Relaxed structures: P63/mmc Co(0001) on Cmcm YGe(001)

13 cells of Co(0001) on 3 of YGe(001), with [1-100] along [100]; the film is strained by +0.1% and +0.0% in the plane and −0.1% along its normal. The learned potential PET-MAD placed the film on the substrate, for up to three pairs of terminations. DFT then relaxed up to 6 Å on each side of the interface, with the rest of the substrate held and the rest of the film rigid, and the same atoms of each slab alone.

The interface (Co78Ge18Y18), relaxed in r2SCAN+rVV10:
114
Lattice="4.2763 0 0 -2.1382 16.0276 0 0 0 35.84" pbc="T T F"
Y 0.002 1.481 6.932
Ge 0.004 4.721 6.877
Y 2.14 6.824 6.932
Ge 2.142 10.063 6.877
Y 0.002 12.166 6.932
Ge 0.004 15.406 6.877
Ge 2.139 0.96 8.892
Y 2.14 3.929 8.878
Ge 0.001 6.303 8.892
Y 0.002 9.272 8.878
Ge 2.139 11.645 8.892
Y 2.141 14.614 8.878
Y 0.002 1.52 10.903
Ge 0 4.486 10.913
Y 2.14 6.862 10.903
Ge 2.139 9.829 10.913
Y 0.002 12.205 10.903
Ge 0 15.171 10.913
Y 0.018 9.253 12.845
Y 2.127 14.602 12.842
Ge 2.126 0.98 12.876
Y 2.14 3.914 12.853
Ge -0.003 6.318 12.873
Ge 2.162 11.662 12.865
Ge 0.007 4.501 14.806
Ge 2.19 9.854 14.788
Ge -0.042 15.191 14.792
Y -0.032 1.537 14.904
Y 2.122 6.887 14.893
Y 0.052 12.224 14.866
Y 2.139 3.908 16.732
Y 0.082 9.269 16.728
Y 2.08 14.566 16.717
Ge 2.052 0.832 16.896
Ge -0.098 6.254 16.889
Ge 2.329 11.572 16.886
Co 1.1 6.829 18.908
Co 1.035 11.75 18.898
Co 3.297 0.639 18.962
Co 1.094 1.913 18.957
Co 3.189 5.546 18.992
Co 3.194 8.008 19.003
Co -1.1 10.508 18.993
Co -1.049 12.977 18.961
Co -0.964 15.466 18.994
Co 3.252 3.078 19.125
Co 0.991 4.38 19.103
Co 1.139 9.269 19.171
Co 1.046 14.196 19.152
Co 1.831 0.668 20.945
Co -0.316 6.804 20.929
Co -0.326 11.737 20.937
Co 3.964 1.868 20.984
Co 1.781 3.119 20.974
Co -0.369 4.357 21.022
Co 1.811 5.597 20.969
Co 1.795 8.016 21.001
Co -0.379 9.281 20.965
Co 1.785 10.55 20.992
Co 1.812 12.949 20.959
Co -0.372 14.199 20.998
Co 1.83 15.461 20.964
Co 3.227 0.639 23.018
Co 1.095 1.875 23.024
Co 3.229 3.101 23.031
Co 1.092 4.343 23.028
Co 3.222 5.581 23.028
Co 1.077 6.807 23.031
Co -1.046 8.04 23.021
Co 1.091 9.274 23.016
Co -1.051 10.507 23.015
Co 1.078 11.746 23.034
Co -1.051 12.971 23.028
Co 1.096 14.207 23.016
Co -1.036 15.443 23.023
Co 1.801 0.646 24.99
Co 3.939 1.879 24.99
Co 1.801 3.112 24.99
Co -0.337 4.345 24.99
Co 1.801 5.577 24.99
Co -0.337 6.81 24.99
Co 1.801 8.043 24.99
Co -0.337 9.276 24.99
Co 1.801 10.509 24.99
Co -0.337 11.742 24.99
Co 1.801 12.975 24.99
Co -0.337 14.208 24.99
Co 1.801 15.441 24.99
Co 3.226 0.646 26.99
Co 1.088 1.879 26.99
Co 3.226 3.112 26.99
Co 1.088 4.345 26.99
Co 3.226 5.577 26.99
Co 1.088 6.81 26.99
Co -1.05 8.043 26.99
Co 1.088 9.276 26.99
Co -1.05 10.509 26.99
Co 1.088 11.742 26.99
Co -1.05 12.975 26.99
Co 1.088 14.208 26.99
Co -1.05 15.441 26.99
Co 1.801 0.646 28.991
Co 3.939 1.879 28.991
Co 1.801 3.112 28.991
Co -0.337 4.345 28.991
Co 1.801 5.577 28.991
Co -0.337 6.81 28.991
Co 1.801 8.043 28.991
Co -0.337 9.276 28.991
Co 1.801 10.509 28.991
Co -0.337 11.742 28.991
Co 1.801 12.975 28.991
Co -0.337 14.208 28.991
Co 1.801 15.441 28.991

The strained slab of P63/mmc Co(0001) alone (Co78), relaxed in r2SCAN+rVV10:
78
Lattice="4.2763 0 0 -2.1382 16.0276 0 0 0 23.04" pbc="T T F"
Co 3.222 0.648 6.565
Co 1.084 1.881 6.565
Co 3.222 3.114 6.565
Co 1.084 4.346 6.565
Co 3.222 5.579 6.565
Co 1.084 6.812 6.565
Co -1.054 8.045 6.565
Co 1.084 9.278 6.565
Co -1.054 10.511 6.565
Co 1.084 11.744 6.565
Co -1.054 12.977 6.565
Co 1.084 14.21 6.565
Co -1.054 15.443 6.565
Co 1.798 0.651 8.487
Co 3.936 1.884 8.487
Co 1.798 3.117 8.487
Co -0.34 4.35 8.487
Co 1.798 5.583 8.487
Co -0.34 6.816 8.487
Co 1.798 8.049 8.487
Co -0.34 9.282 8.487
Co 1.798 10.515 8.487
Co -0.34 11.748 8.487
Co 1.798 12.98 8.487
Co -0.34 14.213 8.487
Co 1.798 15.446 8.487
Co 3.228 0.644 10.551
Co 1.09 1.877 10.551
Co 3.228 3.11 10.551
Co 1.09 4.343 10.551
Co 3.228 5.576 10.551
Co 1.09 6.809 10.551
Co -1.048 8.041 10.551
Co 1.09 9.274 10.551
Co -1.048 10.507 10.551
Co 1.09 11.74 10.551
Co -1.048 12.973 10.551
Co 1.09 14.206 10.551
Co -1.048 15.439 10.551
Co 1.804 0.646 12.52
Co 3.942 1.879 12.52
Co 1.804 3.112 12.52
Co -0.334 4.345 12.52
Co 1.804 5.578 12.52
Co -0.334 6.811 12.52
Co 1.804 8.044 12.52
Co -0.334 9.277 12.52
Co 1.804 10.509 12.52
Co -0.334 11.742 12.52
Co 1.804 12.975 12.52
Co -0.334 14.208 12.52
Co 1.804 15.441 12.52
Co 3.229 0.646 14.52
Co 1.091 1.879 14.52
Co 3.229 3.112 14.52
Co 1.091 4.345 14.52
Co 3.229 5.578 14.52
Co 1.091 6.811 14.52
Co -1.047 8.044 14.52
Co 1.091 9.277 14.52
Co -1.047 10.509 14.52
Co 1.091 11.742 14.52
Co -1.047 12.975 14.52
Co 1.091 14.208 14.52
Co -1.047 15.441 14.52
Co 1.804 0.646 16.521
Co 3.942 1.879 16.521
Co 1.804 3.112 16.521
Co -0.334 4.345 16.521
Co 1.804 5.578 16.521
Co -0.334 6.811 16.521
Co 1.804 8.044 16.521
Co -0.334 9.277 16.521
Co 1.804 10.509 16.521
Co -0.334 11.742 16.521
Co 1.804 12.975 16.521
Co -0.334 14.208 16.521
Co 1.804 15.441 16.521
